Relaxed crystal structures

Sr7ZnAl16Si16O64 (P1), relaxed in LDA:
{"group": "P1", "cell": {"a": 10.282, "b": 10.308, "c": 14.91, "alpha": 89.94, "beta": 89.94, "gamma": 60.05}, "sites": [["Zn", "1a", -0.0043, 0.0993, 0.0195], ["Sr", "1a", -0.0015, -0.0059, 0.501], ["Sr", "1a", 0.0006, 0.5197, -0.0002], ["Sr", "1a", 0.0001, 0.5072, 0.5012], ["Sr", "1a", 0.5139, -0.0059, -0.0026], ["Sr", "1a", 0.5051, -0.0021, 0.5005], ["Sr", "1a", 0.485, 0.5058, -0.0021], ["Sr", "1a", 0.4955, 0.5013, 0.5007], ["Al", "1a", 0.8292, 0.3434, 0.1448], ["Al", "1a", 0.1684, 0.1607, 0.8591], ["Al", "1a", 0.165, 0.1699, 0.3591], ["Al", "1a", 0.8356, 0.3287, 0.6446], ["Al", "1a", 0.8344, 0.8244, 0.1413], ["Al", "1a", 0.1626, 0.6766, 0.8582], ["Al", "1a", 0.1688, 0.6617, 0.3552], ["Al", "1a", 0.8301, 0.8378, 0.6442], ["Al", "1a", 0.3501, 0.3193, 0.1421], ["Al", "1a", 0.6581, 0.1711, 0.8593], ["Al", "1a", 0.6747, 0.1655, 0.3553], ["Al", "1a", 0.3261, 0.3359, 0.6437], ["Al", "1a", 0.3171, 0.8399, 0.1398], ["Al", "1a", 0.674, 0.6582, 0.8579], ["Al", "1a", 0.6596, 0.6698, 0.3567], ["Al", "1a", 0.3387, 0.8322, 0.6443], ["Si", "1a", 0.8338, 0.338, 0.3641], ["Si", "1a", 0.1658, 0.1636, 0.6393], ["Si", "1a", 0.1647, 0.1732, 0.1393], ["Si", "1a", 0.8326, 0.3288, 0.8646], ["Si", "1a", 0.8335, 0.8305, 0.3608], ["Si", "1a", 0.1663, 0.6707, 0.6387], ["Si", "1a", 0.1692, 0.6548, 0.136], ["Si", "1a", 0.8283, 0.8397, 0.8632], ["Si", "1a", 0.3409, 0.327, 0.3617], ["Si", "1a", 0.6598, 0.1719, 0.6394], ["Si", "1a", 0.6831, 0.1576, 0.1355], ["Si", "1a", 0.3214, 0.3385, 0.8631], ["Si", "1a", 0.3255, 0.8394, 0.3599], ["Si", "1a", 0.6722, 0.6607, 0.6384], ["Si", "1a", 0.6506, 0.6719, 0.1371], ["Si", "1a", 0.3394, 0.8307, 0.8642], ["O", "1a", 0.8346, 0.3401, 0.2576], ["O", "1a", 0.1637, 0.1626, 0.7456], ["O", "1a", 0.1622, 0.1726, 0.2447], ["O", "1a", 0.8426, 0.3212, 0.759], ["O", "1a", 0.8088, 0.2035, 0.402], ["O", "1a", 0.1897, 0.2985, 0.6001], ["O", "1a", 0.9938, 0.3117, 0.4025], ["O", "1a", 0.0067, 0.1883, 0.5999], ["O", "1a", 0.6986, 0.4967, 0.4023], ["O", "1a", 0.3017, 0.0056, 0.6001], ["O", "1a", 0.1746, 0.0184, 0.0967], ["O", "1a", 0.8127, 0.4853, 0.9029], ["O", "1a", 0.004, 0.3036, 0.097], ["O", "1a", 0.9937, 0.1905, 0.9075], ["O", "1a", 0.3048, 0.1864, 0.1], ["O", "1a", 0.697, 0.3072, 0.9031], ["O", "1a", 0.8338, 0.8277, 0.255], ["O", "1a", 0.1669, 0.6725, 0.7443], ["O", "1a", 0.1677, 0.6567, 0.2421], ["O", "1a", 0.8255, 0.8434, 0.7569], ["O", "1a", 0.7964, 0.7054, 0.4015], ["O", "1a", 0.2029, 0.7961, 0.5979], ["O", "1a", 0.9957, 0.7945, 0.401], ["O", "1a", 0.0039, 0.7067, 0.5986], ["O", "1a", 0.7079, 0.9938, 0.3995], ["O", "1a", 0.2908, 0.5079, 0.5984], ["O", "1a", 0.2164, 0.4891, 0.0965], ["O", "1a", 0.7838, 1.0002, 0.9059], ["O", "1a", 0.0073, 0.7648, 0.0932], ["O", "1a", 0.9903, 0.7086, 0.8981], ["O", "1a", 0.293, 0.6961, 0.0989], ["O", "1a", 0.7068, 0.7953, 0.9022], ["O", "1a", 0.3474, 0.3206, 0.2556], ["O", "1a", 0.6575, 0.1739, 0.7454], ["O", "1a", 0.6873, 0.1644, 0.2414], ["O", "1a", 0.3227, 0.3371, 0.757], ["O", "1a", 0.3081, 0.1984, 0.4015], ["O", "1a", 0.6927, 0.3011, 0.6008], ["O", "1a", 0.5012, 0.2991, 0.4006], ["O", "1a", 0.4996, 0.2018, 0.5988], ["O", "1a", 0.2101, 0.4879, 0.4003], ["O", "1a", 0.7887, 0.0114, 0.5987], ["O", "1a", 0.7048, 0.0007, 0.0995], ["O", "1a", 0.2895, 0.4989, 0.9024], ["O", "1a", 0.522, 0.288, 0.0973], ["O", "1a", 0.4828, 0.2115, 0.9032], ["O", "1a", 0.8166, 0.19, 0.0958], ["O", "1a", 0.1919, 0.3056, 0.9025], ["O", "1a", 0.3165, 0.8467, 0.2537], ["O", "1a", 0.6752, 0.6565, 0.7443], ["O", "1a", 0.6532, 0.6709, 0.2432], ["O", "1a", 0.3413, 0.8324, 0.7578], ["O", "1a", 0.301, 0.7048, 0.3987], ["O", "1a", 0.7007, 0.7922, 0.5987], ["O", "1a", 0.4866, 0.8098, 0.3987], ["O", "1a", 0.5104, 0.6932, 0.5991], ["O", "1a", 0.1953, 0.9983, 0.4017], ["O", "1a", 0.8034, 0.5, 0.5995], ["O", "1a", 0.6834, 0.5085, 0.0998], ["O", "1a", 0.311, 0.9919, 0.903], ["O", "1a", 0.491, 0.8042, 0.0975], ["O", "1a", 0.5007, 0.6977, 0.9024], ["O", "1a", 0.7814, 0.7, 0.0967], ["O", "1a", 0.2119, 0.7999, 0.9045]]}

Sr7PbAl16Si16O64 (P-3), relaxed in r2SCAN:
{"group": "P-3", "cell": {"a": 10.399, "c": 15.221}, "sites": [["Sr", "1a", 0, 0, 0], ["Sr", "3e", 0.5, 0, 0], ["Sr", "3f", 0.5, 0, 0.5], ["Pb", "1b", 0, 0, 0.5], ["Al", "2d", "1/3", "2/3", 0.1446], ["Al", "2d", "1/3", "2/3", 0.6449], ["Al", "6g", 0.1664, 0.3337, 0.3553], ["Al", "6g", 0.1667, 0.3334, 0.8556], ["Si", "2d", "1/3", "2/3", 0.3607], ["Si", "2d", "1/3", "2/3", 0.8609], ["Si", "6g", 0.1666, 0.3333, 0.1392], ["Si", "6g", 0.1668, 0.8328, 0.6396], ["O", "2d", "1/3", "2/3", 0.2565], ["O", "2d", "1/3", "2/3", 0.7567], ["O", "6g", 0.0061, 0.2067, 0.601], ["O", "6g", 0.0062, 0.301, 0.1004], ["O", "6g", 0.0065, 0.7047, 0.601], ["O", "6g", 0.0062, 0.801, 0.1006], ["O", "6g", 0.1665, 0.3333, 0.2434], ["O", "6g", 0.1668, 0.3336, 0.7438], ["O", "6g", 0.1991, 0.4941, 0.6008], ["O", "6g", 0.199, 0.7052, 0.1006], ["O", "6g", 0.2053, 0.5062, 0.8996], ["O", "6g", 0.2055, 0.6993, 0.3994]]}

Sr7MgAl16Si16O64 (P1), relaxed in r2SCAN:
{"group": "P1", "cell": {"a": 10.35, "b": 10.356, "c": 15.088, "alpha": 90.12, "beta": 89.87, "gamma": 59.97}, "sites": [["Mg", "1a", 0.0136, 0.0232, 0.0011], ["Sr", "1a", -0.001, -0.0011, 0.5], ["Sr", "1a", -0.0004, 0.5075, 0.0001], ["Sr", "1a", 0, 0.5017, 0.5002], ["Sr", "1a", 0.5071, -0.0013, -0.0005], ["Sr", "1a", 0.5029, -0.0009, 0.4998], ["Sr", "1a", 0.4975, 0.4993, -0.0001], ["Sr", "1a", 0.5003, 0.4988, 0.5], ["Al", "1a", 0.8353, 0.3313, 0.1405], ["Al", "1a", 0.1649, 0.1679, 0.8592], ["Al", "1a", 0.1678, 0.1654, 0.3529], ["Al", "1a", 0.8361, 0.3304, 0.6475], ["Al", "1a", 0.8385, 0.8294, 0.1414], ["Al", "1a", 0.1621, 0.6782, 0.8597], ["Al", "1a", 0.1685, 0.6636, 0.3535], ["Al", "1a", 0.8313, 0.8348, 0.6466], ["Al", "1a", 0.3411, 0.3269, 0.1408], ["Al", "1a", 0.6648, 0.1667, 0.8586], ["Al", "1a", 0.6717, 0.1656, 0.3522], ["Al", "1a", 0.3309, 0.3363, 0.645], ["Al", "1a", 0.3273, 0.8372, 0.1404], ["Al", "1a", 0.6666, 0.6635, 0.8591], ["Al", "1a", 0.6651, 0.6674, 0.3549], ["Al", "1a", 0.3337, 0.8338, 0.6471], ["Si", "1a", 0.835, 0.334, 0.3585], ["Si", "1a", 0.1675, 0.1663, 0.6412], ["Si", "1a", 0.1648, 0.1669, 0.1348], ["Si", "1a", 0.835, 0.3273, 0.8656], ["Si", "1a", 0.8352, 0.8314, 0.3592], ["Si", "1a", 0.1656, 0.6705, 0.6416], ["Si", "1a", 0.1694, 0.6643, 0.1357], ["Si", "1a", 0.8318, 0.8363, 0.8642], ["Si", "1a", 0.3373, 0.3295, 0.3585], ["Si", "1a", 0.6648, 0.168, 0.6407], ["Si", "1a", 0.6791, 0.1593, 0.1342], ["Si", "1a", 0.3278, 0.3401, 0.8622], ["Si", "1a", 0.3312, 0.8345, 0.3585], ["Si", "1a", 0.6675, 0.6642, 0.6414], ["Si", "1a", 0.6633, 0.6671, 0.1376], ["Si", "1a", 0.3295, 0.8389, 0.8653], ["O", "1a", 0.8344, 0.3329, 0.2533], ["O", "1a", 0.1643, 0.1682, 0.7464], ["O", "1a", 0.1678, 0.1603, 0.2397], ["O", "1a", 0.8432, 0.3231, 0.7606], ["O", "1a", 0.8051, 0.2044, 0.3984], ["O", "1a", 0.1968, 0.2965, 0.6014], ["O", "1a", 0.9955, 0.3048, 0.3963], ["O", "1a", 0.0082, 0.1951, 0.6014], ["O", "1a", 0.7047, 0.4938, 0.3986], ["O", "1a", 0.2997, 0.0058, 0.6034], ["O", "1a", 0.1834, 0.0094, 0.0923], ["O", "1a", 0.8042, 0.4891, 0.9026], ["O", "1a", 0.0068, 0.3013, 0.0978], ["O", "1a", 0.9944, 0.1917, 0.908], ["O", "1a", 0.2992, 0.1921, 0.0978], ["O", "1a", 0.7003, 0.3037, 0.9016], ["O", "1a", 0.8381, 0.8283, 0.2543], ["O", "1a", 0.1656, 0.6749, 0.7466], ["O", "1a", 0.1667, 0.6639, 0.2408], ["O", "1a", 0.8285, 0.8397, 0.7591], ["O", "1a", 0.7996, 0.7058, 0.3994], ["O", "1a", 0.198, 0.7981, 0.6011], ["O", "1a", 0.9958, 0.7975, 0.3994], ["O", "1a", 0.0054, 0.7004, 0.6029], ["O", "1a", 0.7071, 0.9939, 0.3969], ["O", "1a", 0.2937, 0.5094, 0.6018], ["O", "1a", 0.2065, 0.5008, 0.0973], ["O", "1a", 0.8004, 0.9961, 0.9052], ["O", "1a", 0.0103, 0.7928, 0.095], ["O", "1a", 0.992, 0.7052, 0.9003], ["O", "1a", 0.2996, 0.6951, 0.0988], ["O", "1a", 0.7052, 0.7991, 0.902], ["O", "1a", 0.3395, 0.327, 0.2534], ["O", "1a", 0.6638, 0.1672, 0.7457], ["O", "1a", 0.6808, 0.165, 0.2393], ["O", "1a", 0.3291, 0.3384, 0.7574], ["O", "1a", 0.3053, 0.2005, 0.3969], ["O", "1a", 0.6988, 0.2959, 0.603], ["O", "1a", 0.4977, 0.2994, 0.3969], ["O", "1a", 0.5043, 0.2017, 0.6004], ["O", "1a", 0.2078, 0.4902, 0.3977], ["O", "1a", 0.7922, 0.0069, 0.6006], ["O", "1a", 0.7013, 0.0013, 0.0992], ["O", "1a", 0.2969, 0.5014, 0.9008], ["O", "1a", 0.5163, 0.2891, 0.0976], ["O", "1a", 0.4882, 0.2106, 0.9014], ["O", "1a", 0.8145, 0.1835, 0.0924], ["O", "1a", 0.1976, 0.3083, 0.9005], ["O", "1a", 0.3275, 0.8385, 0.2533], ["O", "1a", 0.6672, 0.6627, 0.7464], ["O", "1a", 0.6631, 0.6676, 0.2425], ["O", "1a", 0.329, 0.8351, 0.7602], ["O", "1a", 0.3028, 0.7032, 0.397], ["O", "1a", 0.6985, 0.7935, 0.6024], ["O", "1a", 0.4914, 0.8037, 0.398], ["O", "1a", 0.5066, 0.6961, 0.6028], ["O", "1a", 0.2018, 0.9947, 0.3987], ["O", "1a", 0.798, 0.5034, 0.6029], ["O", "1a", 0.6954, 0.505, 0.0992], ["O", "1a", 0.3059, 0.9977, 0.902], ["O", "1a", 0.5029, 0.7982, 0.0988], ["O", "1a", 0.49, 0.7054, 0.9022], ["O", "1a", 0.7939, 0.6973, 0.0991], ["O", "1a", 0.1913, 0.8208, 0.907]]}

Sr7MgAl16Si16O64 (P1), no spin, relaxed in r2SCAN:
{"group": "P1", "cell": {"a": 10.348, "b": 10.355, "c": 15.089, "alpha": 90.17, "beta": 90.01, "gamma": 59.99}, "sites": [["Mg", "1a", 0.0028, 0.0292, 0.0012], ["Sr", "1a", -0.0011, -0.0027, 0.4996], ["Sr", "1a", -0.0005, 0.5069, -0.0002], ["Sr", "1a", -0.0004, 0.5011, 0.4998], ["Sr", "1a", 0.505, -0.0031, -0.0008], ["Sr", "1a", 0.502, -0.002, 0.4994], ["Sr", "1a", 0.4951, 0.5005, -0.0005], ["Sr", "1a", 0.499, 0.4986, 0.4996], ["Al", "1a", 0.8335, 0.3311, 0.1403], ["Al", "1a", 0.1639, 0.1662, 0.8589], ["Al", "1a", 0.1666, 0.1651, 0.3525], ["Al", "1a", 0.8352, 0.3302, 0.647], ["Al", "1a", 0.8362, 0.8281, 0.1411], ["Al", "1a", 0.1639, 0.6747, 0.8589], ["Al", "1a", 0.1672, 0.6628, 0.3531], ["Al", "1a", 0.8315, 0.8348, 0.6465], ["Al", "1a", 0.3401, 0.3256, 0.1404], ["Al", "1a", 0.6656, 0.1658, 0.8585], ["Al", "1a", 0.671, 0.1646, 0.3518], ["Al", "1a", 0.3306, 0.3343, 0.6446], ["Al", "1a", 0.324, 0.8373, 0.1398], ["Al", "1a", 0.6679, 0.6641, 0.8587], ["Al", "1a", 0.6636, 0.6665, 0.3545], ["Al", "1a", 0.3341, 0.8324, 0.6465], ["Si", "1a", 0.834, 0.3332, 0.3583], ["Si", "1a", 0.1663, 0.1651, 0.6408], ["Si", "1a", 0.1627, 0.1665, 0.1344], ["Si", "1a", 0.8338, 0.3281, 0.865], ["Si", "1a", 0.8336, 0.8304, 0.3589], ["Si", "1a", 0.1659, 0.6685, 0.6409], ["Si", "1a", 0.1674, 0.6631, 0.1354], ["Si", "1a", 0.8338, 0.8365, 0.8641], ["Si", "1a", 0.3367, 0.3285, 0.3581], ["Si", "1a", 0.6644, 0.1675, 0.6406], ["Si", "1a", 0.6776, 0.1584, 0.1338], ["Si", "1a", 0.3287, 0.3366, 0.8618], ["Si", "1a", 0.3295, 0.8342, 0.358], ["Si", "1a", 0.668, 0.6638, 0.641], ["Si", "1a", 0.6606, 0.6664, 0.1372], ["Si", "1a", 0.3307, 0.8367, 0.8645], ["O", "1a", 0.833, 0.3321, 0.2531], ["O", "1a", 0.163, 0.1666, 0.7461], ["O", "1a", 0.166, 0.1604, 0.2393], ["O", "1a", 0.8418, 0.3237, 0.7601], ["O", "1a", 0.8047, 0.2031, 0.3981], ["O", "1a", 0.1958, 0.2952, 0.6012], ["O", "1a", 0.9944, 0.3044, 0.396], ["O", "1a", 0.0068, 0.1942, 0.601], ["O", "1a", 0.7034, 0.4928, 0.3982], ["O", "1a", 0.2985, 0.0049, 0.6028], ["O", "1a", 0.1798, 0.0097, 0.092], ["O", "1a", 0.8048, 0.4892, 0.902], ["O", "1a", 0.0046, 0.3014, 0.0974], ["O", "1a", 0.9928, 0.1917, 0.9076], ["O", "1a", 0.2976, 0.1911, 0.0975], ["O", "1a", 0.6993, 0.3045, 0.9014], ["O", "1a", 0.8357, 0.8274, 0.254], ["O", "1a", 0.167, 0.6716, 0.7458], ["O", "1a", 0.1648, 0.6627, 0.2405], ["O", "1a", 0.8296, 0.8407, 0.759], ["O", "1a", 0.7981, 0.7049, 0.3992], ["O", "1a", 0.199, 0.7957, 0.6005], ["O", "1a", 0.9946, 0.7962, 0.399], ["O", "1a", 0.0049, 0.7, 0.6024], ["O", "1a", 0.7061, 0.9931, 0.3966], ["O", "1a", 0.2931, 0.5072, 0.6009], ["O", "1a", 0.2054, 0.4993, 0.097], ["O", "1a", 0.8048, 0.996, 0.9053], ["O", "1a", 0.0078, 0.7903, 0.0947], ["O", "1a", 0.9933, 0.7036, 0.8998], ["O", "1a", 0.297, 0.6946, 0.0986], ["O", "1a", 0.7062, 0.8004, 0.9016], ["O", "1a", 0.339, 0.3257, 0.2531], ["O", "1a", 0.664, 0.1666, 0.7456], ["O", "1a", 0.6801, 0.1638, 0.2389], ["O", "1a", 0.3293, 0.3353, 0.757], ["O", "1a", 0.3045, 0.1996, 0.3966], ["O", "1a", 0.697, 0.2964, 0.6028], ["O", "1a", 0.4972, 0.2985, 0.3965], ["O", "1a", 0.504, 0.2, 0.6003], ["O", "1a", 0.2073, 0.4891, 0.3973], ["O", "1a", 0.7923, 0.0069, 0.6004], ["O", "1a", 0.6999, 0.0004, 0.0986], ["O", "1a", 0.2979, 0.4978, 0.9003], ["O", "1a", 0.515, 0.2883, 0.0971], ["O", "1a", 0.4896, 0.207, 0.9008], ["O", "1a", 0.8131, 0.1826, 0.0918], ["O", "1a", 0.1983, 0.3056, 0.9004], ["O", "1a", 0.3251, 0.8385, 0.2528], ["O", "1a", 0.6684, 0.6628, 0.746], ["O", "1a", 0.6611, 0.6667, 0.2421], ["O", "1a", 0.3308, 0.833, 0.7594], ["O", "1a", 0.3011, 0.703, 0.3966], ["O", "1a", 0.6987, 0.7934, 0.6021], ["O", "1a", 0.49, 0.8029, 0.3974], ["O", "1a", 0.5071, 0.6955, 0.6021], ["O", "1a", 0.2006, 0.9943, 0.3983], ["O", "1a", 0.7981, 0.5029, 0.6025], ["O", "1a", 0.6928, 0.5042, 0.099], ["O", "1a", 0.3051, 0.9962, 0.9014], ["O", "1a", 0.4999, 0.7974, 0.0985], ["O", "1a", 0.4921, 0.7052, 0.9019], ["O", "1a", 0.7908, 0.6966, 0.0984], ["O", "1a", 0.1951, 0.8152, 0.9058]]}

Sr7CaAl16Si16O64 (P-3), relaxed in r2SCAN:
{"group": "P-3", "cell": {"a": 10.371, "c": 15.162}, "sites": [["Sr", "1a", 0, 0, 0], ["Sr", "3e", 0.5, 0, 0], ["Sr", "3f", 0.5, 0, 0.5], ["Ca", "1b", 0, 0, 0.5], ["Al", "2d", "1/3", "2/3", 0.1449], ["Al", "2d", "1/3", "2/3", 0.6429], ["Al", "6g", 0.1652, 0.3318, 0.3571], ["Al", "6g", 0.1662, 0.8332, 0.8543], ["Si", "2d", "1/3", "2/3", 0.3614], ["Si", "2d", "1/3", "2/3", 0.8597], ["Si", "6g", 0.1653, 0.3315, 0.6374], ["Si", "6g", 0.1665, 0.3331, 0.1402], ["O", "2d", "1/3", "2/3", 0.257], ["O", "2d", "1/3", "2/3", 0.7551], ["O", "6g", 0.0055, 0.3026, 0.5997], ["O", "6g", 0.0062, 0.2046, 0.1008], ["O", "6g", 0.006, 0.7042, 0.1018], ["O", "6g", 0.0067, 0.8065, 0.5974], ["O", "6g", 0.1638, 0.8329, 0.742], ["O", "6g", 0.1651, 0.3324, 0.2448], ["O", "6g", 0.1981, 0.7053, 0.5993], ["O", "6g", 0.1986, 0.4936, 0.101], ["O", "6g", 0.204, 0.5059, 0.4001], ["O", "6g", 0.2044, 0.6984, 0.8984]]}

Sr7Al16SnSi16O64 (P-3), relaxed in r2SCAN:
{"group": "P-3", "cell": {"a": 10.393, "c": 15.202}, "sites": [["Sr", "1a", 0, 0, 0], ["Sr", "3e", 0.5, 0, 0], ["Sr", "3f", 0.5, 0, 0.5], ["Al", "2d", "1/3", "2/3", 0.1447], ["Al", "2d", "1/3", "2/3", 0.6443], ["Al", "6g", 0.1663, 0.3332, 0.3558], ["Al", "6g", 0.1665, 0.3333, 0.8553], ["Sn", "1b", 0, 0, 0.5], ["Si", "2d", "1/3", "2/3", 0.3609], ["Si", "2d", "1/3", "2/3", 0.8606], ["Si", "6g", 0.1664, 0.8329, 0.639], ["Si", "6g", 0.1666, 0.3333, 0.1395], ["O", "2d", "1/3", "2/3", 0.2566], ["O", "2d", "1/3", "2/3", 0.7563], ["O", "6g", 0.0063, 0.2051, 0.5999], ["O", "6g", 0.0062, 0.3011, 0.1008], ["O", "6g", 0.0063, 0.7038, 0.6008], ["O", "6g", 0.0062, 0.8011, 0.1006], ["O", "6g", 0.1659, 0.3328, 0.7433], ["O", "6g", 0.1663, 0.8333, 0.2438], ["O", "6g", 0.1988, 0.4938, 0.6004], ["O", "6g", 0.1989, 0.7051, 0.1007], ["O", "6g", 0.2051, 0.5062, 0.8993], ["O", "6g", 0.2051, 0.699, 0.3996]]}
